Relaxed structures from a DFT study of the reaction Si-H* + Hf(NMe2)4 → Si-Hf(NMe2)3* + HNMe2 (ligand exchange on a hydrogen-ended surface) on Si0.5Ge0.5(100)-(2×1), with one H on each dimer atom

They can include metastable forms and reference structures, such as a clean host or a free molecule. Learned potentials proposed many of the starting structures, and made any amorphous part.

A slab (C6Ge28H41HfN3Si28), relaxed in r2SCAN+rVV10 with the first 32 atoms held:
107
Lattice="11.0667 0 0 0 11.0667 0 0 0 30" pbc="T T F"
H 3.598 0.842 6.015
H 9.121 0.841 6.005
H 4.704 1.916 6.021
H 10.257 1.954 6.036
H 0.807 3.582 6.037
H 6.372 3.599 6.017
H 1.93 4.685 6.029
H 7.483 4.721 6.046
H 9.133 6.326 6.044
H 3.584 6.371 6
H 4.724 7.489 6.036
H 10.237 7.505 6.044
H 0.831 9.102 6.049
H 6.342 9.119 6.042
H 1.928 10.234 6.017
H 7.467 10.225 6.018
Ge 2.767 0 6.959
Ge 8.3 0 6.959
Si 0 2.767 6.959
Ge 5.533 2.767 6.959
Ge 2.767 5.533 6.959
Si 8.3 5.533 6.959
Si 0 8.3 6.959
Si 5.533 8.3 6.959
Si 1.383 1.383 8.343
Ge 6.917 1.383 8.343
Si 4.15 4.15 8.343
Ge 9.683 4.15 8.343
Si 1.383 6.917 8.343
Si 6.917 6.917 8.343
Ge 4.15 9.683 8.343
Ge 9.683 9.683 8.343
Si 2.727 2.809 9.674
Si 0.052 5.514 9.705
Ge 5.532 5.532 9.723
Ge 2.756 8.275 9.74
Si 8.259 8.302 9.687
Si 5.55 11.043 9.716
Ge 11.062 0.047 9.758
Ge 8.329 2.745 9.784
Ge 4.122 1.388 10.982
Ge 9.661 6.898 10.989
Si 1.394 9.699 11.047
Si 1.379 4.137 11.137
Si 6.931 4.162 11.065
Si 9.712 1.405 11.223
Ge 4.159 6.916 11.226
Ge 6.9 9.654 11.171
Si 2.764 11.061 12.338
Ge 5.535 2.775 12.374
Si 8.266 5.551 12.363
Ge 11.058 8.321 12.358
Si 0.038 2.778 12.564
Ge 2.745 5.488 12.641
Ge 8.332 11.06 12.617
Si 5.538 8.285 12.653
Si 1.456 1.302 13.797
Ge 9.636 4.248 13.834
Si 4.075 9.777 13.814
Ge 6.836 1.432 13.933
Si 6.961 6.796 13.88
Ge 1.287 6.992 13.943
Si 9.773 9.615 13.884
Ge 4.278 4.098 13.979
Si 0.485 10.622 15.04
Si 4.985 0.449 15.089
Ge 3.258 2.185 15.119
Ge 7.786 3.334 15.137
Si 10.504 6.066 15.132
Ge 8.777 7.802 15.091
Ge 2.241 8.924 15.102
Si 6.061 5.096 15.282
H 0.146 11.029 16.439
H 5.306 0.001 16.48
H 8.29 2.945 16.545
H 10.825 5.664 16.538
H 8.355 8.222 16.509
H 2.818 2.48 16.566
H 2.624 8.68 16.571
H 2.401 5.973 16.887
H 3.886 6.877 17.153
H 5.108 2.592 17.569
C 3.121 6.269 17.663
H 6.617 1.704 17.785
Hf 5.704 5.158 18.015
C 5.881 2.329 18.308
H 1.988 3.93 18.293
N 3.727 5.12 18.305
H 2.605 6.927 18.376
H 8.523 7.492 18.494
H 8.318 5.747 18.562
H 6.522 8.947 18.606
N 6.52 6.845 18.732
N 6.491 3.52 18.872
C 2.771 4.276 18.981
C 7.946 6.695 18.977
H 4.95 8.213 18.969
H 5.39 1.713 19.075
C 6.023 8.135 19.153
H 8.345 2.639 19.349
H 3.268 3.401 19.401
C 7.529 3.202 19.823
H 2.276 4.816 19.8
H 8.181 6.705 20.051
H 6.198 8.304 20.225
H 7.947 4.111 20.257
H 7.138 2.585 20.644
